Relaxed surfaces of Zn2In3Sn2N7 (P3)

Miller indices refer to the conventional cell with roughly a = 9.1 Å, c = 5.6 Å. A slab's termination, or an adsorbate's site, needn't be the most stable one. Unless it was free, the lattice is the bulk crystal's, which may come from another functional.

A (10-10) slab (12 In, 28 N, 8 Sn and 8 Zn atoms), relaxed in r2SCAN+rVV10 with the first 24 atoms held:
56
Lattice="5.5815 0 0 0 9.1034 0 0 0 29.2588" pbc="T T F"
Sn 0.033 7.084 11.67
N 2.091 7.095 11.65
N 4.814 5.274 12.109
Zn 2.772 5.173 12.192
N 2.091 1.338 12.812
Sn 0.033 1.36 12.811
N 4.955 8.474 13.099
In 2.762 8.435 13.177
Zn 0.057 4.552 13.893
N 2.033 4.552 13.893
N 4.814 2.646 14.159
Zn 2.772 2.768 14.205
In 0.009 7.671 15.054
N 2.164 7.742 15.101
Zn 2.772 5.714 15.281
N 4.814 5.735 15.41
In 0.009 1.986 16.014
N 2.164 1.911 16.051
Sn 2.781 0 16.521
N 4.865 0 16.521
Sn 0.033 5.211 17.197
N 2.091 5.222 17.216
In 2.762 3.23 17.614
N 4.955 3.277 17.686
N 2.18 3.206 7.114
In 0.13 3.036 7.234
N 4.797 1.198 7.566
Zn 2.917 1.537 7.777
N 2.161 6.495 8.134
In 0.067 6.512 8.171
Sn 2.753 4.575 8.52
N 4.847 4.564 8.536
Sn 0.025 0.65 9.334
N 2.083 0.658 9.36
In 2.761 7.757 9.721
N 4.948 7.822 9.786
N 2.171 4.03 10.466
In 0.01 4.015 10.588
N 4.955 1.918 10.893
In 2.76 2.036 10.922
N 2.153 8.547 18.392
In 5.575 8.526 18.492
N 4.963 6.44 18.779
In 2.769 6.537 18.778
Sn 0.004 2.58 19.62
N 2.066 2.581 19.554
Zn 2.764 0.677 20
N 4.785 0.751 19.951
N 2.054 5.917 20.769
Sn 5.557 5.902 20.814
In 2.844 3.974 20.931
N 4.923 3.947 20.987
Zn 0.065 8.875 21.547
N 1.919 0.015 21.592
Zn 2.885 7.54 21.776
N 4.738 7.251 22.015

A (10-10) slab (12 In, 28 N, 8 Sn and 8 Zn atoms), relaxed in r2SCAN+rVV10 with the first 24 atoms held:
56
Lattice="5.5815 0 0 0 9.1034 0 0 0 29.3915" pbc="T T F"
N 2.164 4.003 11.687
In 0.009 3.997 11.772
In 2.762 1.99 12.049
N 4.955 1.904 12.053
Sn 0.033 7.084 12.831
N 2.091 7.095 12.811
N 4.814 5.274 13.27
Zn 2.772 5.173 13.353
N 2.091 1.338 13.973
Sn 0.033 1.36 13.972
In 2.762 8.435 14.338
N 4.955 8.474 14.261
Zn 0.057 4.552 15.054
N 2.033 4.552 15.054
N 4.814 2.646 15.32
Zn 2.772 2.768 15.366
In 0.009 7.671 16.215
N 2.164 7.742 16.262
Zn 2.772 5.714 16.442
N 4.814 5.735 16.571
N 2.164 1.911 17.213
In 0.009 1.986 17.175
Sn 2.781 0 17.682
N 4.865 0 17.682
Zn 0.024 8.859 7.448
N 4.683 7.221 7.466
N 1.881 9.094 7.47
Zn 2.854 7.536 7.786
N 2.175 3.179 8.34
In 0.131 3.061 8.413
Zn 2.756 1.287 8.593
N 4.783 1.195 8.693
In 5.554 6.462 9.182
N 2.129 6.432 9.339
Sn 2.771 4.507 9.734
N 4.853 4.503 9.781
Sn 0.018 0.616 10.5
N 2.079 0.644 10.533
In 2.76 7.749 10.898
N 4.95 7.79 10.965
Sn 0.008 5.233 18.4
N 2.076 5.244 18.359
In 2.766 3.27 18.742
N 4.96 3.283 18.846
N 2.137 8.538 19.562
In 5.569 8.528 19.68
In 2.765 6.534 19.963
N 4.938 6.474 19.96
Zn 2.938 0.795 20.745
N 2.06 2.548 20.716
Sn 5.579 2.588 20.805
N 4.807 0.756 21.081
N 1.946 5.79 21.75
In 2.872 3.994 22.053
Sn 5.517 6.008 22.076
N 4.931 3.964 22.167

A (0001) slab (12 In, 28 N, 8 Sn and 8 Zn atoms), relaxed in r2SCAN+rVV10 with the first 28 atoms held:
56
Lattice="9.1034 0 0 -4.5517 7.8838 0 0 0 23.4695" pbc="T T F"
N 0 0 9.97
N 3.213 1.081 10.028
N 6.561 2.242 10.028
N 3.881 4.56 10.028
N 0.549 3.367 10.102
N -1.911 5.725 10.102
N 1.362 6.676 10.102
In 5.22 0.716 10.699
Zn -0.621 1.701 10.709
In 2.562 3.005 10.699
In 5.873 4.163 10.699
Sn 0 5.256 10.718
Zn 3.39 6.496 10.709
Zn -2.768 7.571 10.709
N -0.722 1.784 12.752
N 0 5.256 12.802
N 3.368 6.366 12.752
N -2.646 7.617 12.752
N 5.181 0.793 12.892
N 2.648 3 12.892
N 5.826 4.09 12.892
In 0.554 3.282 13.528
In -1.986 5.763 13.528
In 1.432 6.723 13.528
Zn 0 0 13.575
Sn 3.191 1.081 13.551
Sn 6.571 2.223 13.551
Sn 3.893 4.579 13.551
N 5.178 0.781 7.436
N -0.703 1.733 7.441
N 2.639 3.009 7.436
N 5.838 4.094 7.436
N 3.402 6.408 7.441
N -2.699 7.626 7.441
N 0 5.256 7.467
In 0.604 3.308 7.842
In -1.989 5.707 7.842
In 1.385 6.753 7.842
Sn 3.238 1.132 7.907
Sn 6.503 2.238 7.907
Sn 3.913 4.513 7.907
Zn 0 0 7.967
N 0 0 15.672
N 3.183 1.056 15.653
N 6.597 2.228 15.653
N 0.577 3.411 15.736
N 3.875 4.599 15.653
N -1.886 5.678 15.736
N 1.309 6.678 15.736
Zn -0.54 1.799 15.966
Zn 3.263 6.517 15.966
Zn -2.723 7.452 15.966
In 5.206 0.728 16.301
In 2.579 3.011 16.301
In 5.87 4.145 16.301
Sn 0 5.256 16.762

A (11-20) slab (18 In, 42 N, 12 Sn and 12 Zn atoms), relaxed in r2SCAN+rVV10 with the first 33 atoms held:
84
Lattice="5.5815 0 0 0 15.7676 0 0 0 28.2314" pbc="T T F"
In 0.009 9.045 11.371
Zn 2.772 0.312 11.722
N 4.814 0.266 11.844
N 2.091 5.641 11.947
Sn 0.033 5.661 11.958
In 0.009 2.121 12.504
In 2.762 12.763 12.5
N 2.164 2.159 12.579
N 4.955 12.767 12.587
Sn 0.033 14.686 13.13
N 2.091 14.687 13.152
Zn 2.772 9.272 13.328
N 4.814 9.401 13.306
N 4.814 6.1 13.768
Sn 0.033 11.188 13.831
N 2.091 11.207 13.82
Zn 2.772 6.183 13.869
Sn 2.781 2.628 14.49
N 4.865 2.628 14.49
Zn 0.057 7.884 14.49
N 2.033 7.884 14.49
N 2.164 4.517 15.039
In 0.009 4.602 15.044
N 4.955 14.974 15.119
In 2.762 15.051 15.159
In 2.762 11.605 15.811
N 4.955 11.677 15.764
In 0.009 1.161 15.922
N 2.164 1.208 15.852
Zn 2.772 8.196 16.273
N 4.814 8.15 16.396
Sn 0.033 13.545 16.51
N 2.091 13.525 16.499
N 4.803 8.155 7.363
Zn 2.934 8.349 7.693
In 0.123 9.893 8.044
N 2.171 10.092 8.001
N 4.96 4.834 8.059
In 2.888 4.844 8.165
Sn 0.013 6.715 8.529
N 2.084 6.751 8.569
N 4.784 1.475 8.818
Zn 2.918 1.397 9.099
Sn 0.005 3.225 9.212
N 2.077 3.258 9.256
N 4.724 14.052 9.296
Zn 2.869 14.101 9.6
Zn 0.006 15.719 9.776
N 4.861 10.536 9.93
Sn 2.78 10.574 9.886
N 1.979 15.754 9.948
In 5.557 12.55 10.404
N 2.126 12.429 10.483
N 4.972 7.091 10.563
In 2.778 7.193 10.651
N 4.98 3.8 11.222
In 2.794 3.724 11.286
N 2.173 9.127 11.287
In 0.022 10.002 17.045
N 4.95 4.849 17.14
In 2.752 4.871 17.058
N 2.181 10.048 17.148
Sn 0.012 6.765 17.703
N 2.078 6.801 17.684
Zn 2.772 1.4 17.854
N 4.79 1.538 17.853
N 4.797 13.982 18.345
N 2.071 3.269 18.36
Sn 0.015 3.31 18.505
Zn 2.776 14.005 18.506
Zn 0.11 0.001 18.708
N 1.979 15.714 18.825
Sn 2.761 10.576 19.103
N 4.852 10.574 19.092
In 0.158 12.51 19.522
N 2.2 12.443 19.641
In 2.746 7.145 19.744
N 4.919 7.077 19.693
In 0.106 8.98 20.222
In 2.855 3.857 20.251
N 4.917 3.8 20.359
N 2.16 9.087 20.379
N 1.927 5.57 20.869
Sn 5.514 5.604 21.34

A (12-30) slab (24 In, 56 N, 16 Sn and 16 Zn atoms), relaxed in r2SCAN+rVV10 with the first 56 atoms held:
112
Lattice="5.5815 0 0 0 24.0853 0 0 0 28.4602" pbc="T T F"
Zn 0.057 8.602 11.437
N 2.033 8.602 11.437
In 2.762 21.619 11.541
N 4.955 21.639 11.625
Sn 0.033 23.627 11.796
N 2.091 23.631 11.817
In 2.762 12.505 12.032
N 4.955 12.568 11.972
N 2.091 14.521 12.344
Sn 2.781 3.441 12.431
N 4.865 3.441 12.431
Sn 0.033 14.542 12.351
N 2.164 5.4 12.613
In 0.009 5.484 12.602
Zn 2.772 18.347 13.014
N 4.814 18.47 12.968
Zn 2.772 9.246 13.13
Sn 0.033 20.324 13.145
N 2.091 20.341 13.131
N 4.814 9.224 13.259
In 0.009 11.17 13.556
N 2.164 11.221 13.623
N 4.955 0.2 13.695
In 2.762 0.283 13.719
N 2.164 2.304 14.036
N 4.814 15.316 14.045
In 0.009 2.271 14.114
Zn 2.772 15.416 14.129
Zn 0.057 17.204 14.417
N 2.033 17.204 14.417
In 2.762 6.135 14.521
N 4.955 6.156 14.605
Sn 0.033 8.143 14.776
N 2.091 8.148 14.797
In 2.762 21.107 15.012
N 4.955 21.17 14.952
Sn 0.033 23.144 15.331
N 2.091 23.123 15.324
Sn 2.781 12.043 15.41
N 4.865 12.043 15.41
N 2.164 14.002 15.593
In 0.009 14.086 15.582
N 4.814 2.987 15.948
Zn 2.772 2.864 15.993
Sn 0.033 4.841 16.125
N 2.091 4.857 16.111
Zn 2.772 17.848 16.109
N 4.814 17.826 16.238
In 0.009 19.771 16.535
N 2.164 19.823 16.603
N 4.955 8.802 16.675
In 2.762 8.885 16.699
N 2.164 10.906 17.016
N 4.814 23.918 17.025
In 0.009 10.873 17.094
Zn 2.772 24.018 17.108
N 4.801 16.117 7.363
N 2.191 18.157 7.589
Zn 2.933 16.367 7.655
In 0.148 17.93 7.659
N 4.962 12.991 8.664
In 2.89 13.017 8.762
Sn 0.016 14.919 8.783
N 2.086 14.976 8.809
Sn 2.767 18.982 9.362
N 4.856 18.979 9.371
N 2.175 20.925 9.629
In 0.096 20.898 9.709
N 4.827 9.818 10.073
Sn 0.006 11.624 10.109
N 2.08 11.668 10.125
N 4.817 0.647 10.313
Zn 2.961 9.81 10.329
Zn 2.938 0.906 10.607
N 2.182 2.675 10.624
In 0.129 2.516 10.667
N 4.974 15.696 10.699
In 2.777 15.788 10.778
N 2.178 17.819 11.01
In 0.014 17.751 11.125
N 4.802 6.821 11.256
Zn 2.928 6.913 11.441
Zn 0.14 1.644 17.093
N 1.997 1.671 17.249
In 2.76 14.751 17.501
N 4.956 14.735 17.588
Sn 0.015 16.718 17.787
N 2.08 16.761 17.755
In 2.874 5.732 17.863
N 4.953 5.673 17.893
N 2.064 7.61 18.356
Sn 5.562 7.586 18.385
Sn 2.751 20.734 18.421
N 4.843 20.727 18.421
In 0.156 22.707 18.485
N 2.2 22.676 18.542
Zn 2.783 11.538 18.933
N 4.807 11.623 18.923
N 2.079 13.447 19.088
Sn 0.023 13.478 19.23
N 4.918 17.413 19.675
In 2.745 17.49 19.714
Zn 2.896 8.797 19.833
In 0.1 19.378 19.84
N 4.754 8.46 19.979
N 2.155 19.521 19.961
Zn 0.06 10.163 20.066
N 1.926 10.343 20.179
In 2.864 14.366 20.84
N 4.925 14.332 20.947
N 1.931 16.162 21.122
Sn 5.518 16.283 21.579

A (21-30) slab (24 In, 56 N, 16 Sn and 16 Zn atoms), relaxed in r2SCAN+rVV10 with the first 56 atoms held:
112
Lattice="5.5815 0 0 0 24.0853 0 0 0 27.5646" pbc="T T F"
N 2.164 20.676 11.222
In 0.009 20.758 11.243
Zn 0.057 0 11.319
N 2.033 0 11.319
Sn 0.033 3.369 11.297
N 2.091 3.39 11.289
Sn 0.033 6.937 11.269
N 2.091 6.933 11.291
In 0.009 10.2 11.259
N 2.164 10.223 11.341
Sn 0.033 13.779 11.393
N 2.091 13.762 11.378
N 2.164 17.272 11.395
In 0.009 17.213 11.455
Zn 2.772 24.055 13.13
N 4.814 23.987 13.241
In 2.762 3.404 13.32
N 4.955 3.484 13.288
N 4.955 6.844 13.277
In 2.762 6.912 13.331
Sn 2.781 10.322 13.306
N 4.865 10.322 13.306
N 4.814 13.868 13.253
In 2.762 20.651 13.267
Zn 2.772 13.931 13.368
Zn 2.772 17.066 13.42
N 4.814 17.197 13.423
N 4.955 20.639 13.353
In 0.009 1.598 14.239
N 2.164 12.074 14.202
In 0.009 12.156 14.223
Sn 0.033 22.42 14.249
N 2.164 1.621 14.321
Zn 0.057 15.483 14.299
N 2.033 15.483 14.299
Sn 0.033 18.853 14.276
N 2.091 18.874 14.269
N 2.091 22.417 14.27
Sn 0.033 5.177 14.372
N 2.091 5.16 14.358
In 0.009 8.611 14.435
N 2.164 8.671 14.375
Zn 2.772 15.453 16.109
N 4.814 5.266 16.233
In 2.762 12.049 16.247
N 4.814 15.385 16.221
Sn 2.781 1.72 16.286
N 4.865 1.72 16.286
Zn 2.772 5.329 16.348
N 4.955 12.037 16.333
In 2.762 18.888 16.3
N 4.955 18.968 16.267
N 4.955 22.327 16.257
In 2.762 22.396 16.31
Zn 2.772 8.464 16.4
N 4.814 8.595 16.403
N 4.807 17.097 7.345
N 4.949 13.711 7.388
N 4.76 10.267 7.488
In 2.874 13.688 7.489
Zn 2.937 17.218 7.703
Zn 2.911 10.063 7.821
Sn 5.575 11.922 8.215
Sn 0.011 15.461 8.219
N 2.071 11.921 8.263
N 2.082 15.487 8.26
In 0.133 18.671 8.344
N 2.181 18.87 8.348
N 1.941 8.63 8.498
Zn 0.089 8.884 8.462
Zn 2.782 8.552 10.224
N 4.799 8.5 10.285
N 4.975 12.089 10.305
N 4.973 15.443 10.287
N 4.869 18.928 10.32
Sn 2.789 18.96 10.292
In 2.782 12.002 10.351
In 2.78 15.513 10.383
In 2.896 5.159 10.479
N 4.972 5.16 10.464
N 4.801 22.505 10.52
N 4.832 1.683 10.636
Zn 2.925 22.516 10.701
Zn 2.952 1.572 10.786
Zn 0.124 6.934 16.968
N 2.216 3.483 17.127
In 0.171 3.586 17.095
N 1.985 6.875 17.114
In 0.12 0.036 17.234
N 2.076 10.227 17.212
N 2.085 13.826 17.244
In 0.011 17.071 17.22
N 2.188 0.053 17.343
Sn 0.019 13.788 17.257
N 2.172 17.128 17.346
Sn 0.022 20.66 17.342
N 2.079 20.663 17.348
Sn 0.018 10.236 17.367
Zn 2.923 20.318 19.125
In 2.854 10.423 19.187
N 4.801 20.709 19.193
N 4.917 10.355 19.278
In 2.744 13.723 19.332
N 4.916 13.692 19.265
Sn 2.757 17.194 19.364
N 4.848 17.223 19.359
N 1.928 11.973 20.146
In 0.141 19.071 20.09
In 0.098 15.435 20.167
N 2.154 15.514 20.345
N 2.185 18.944 20.267
Sn 5.511 11.916 20.616
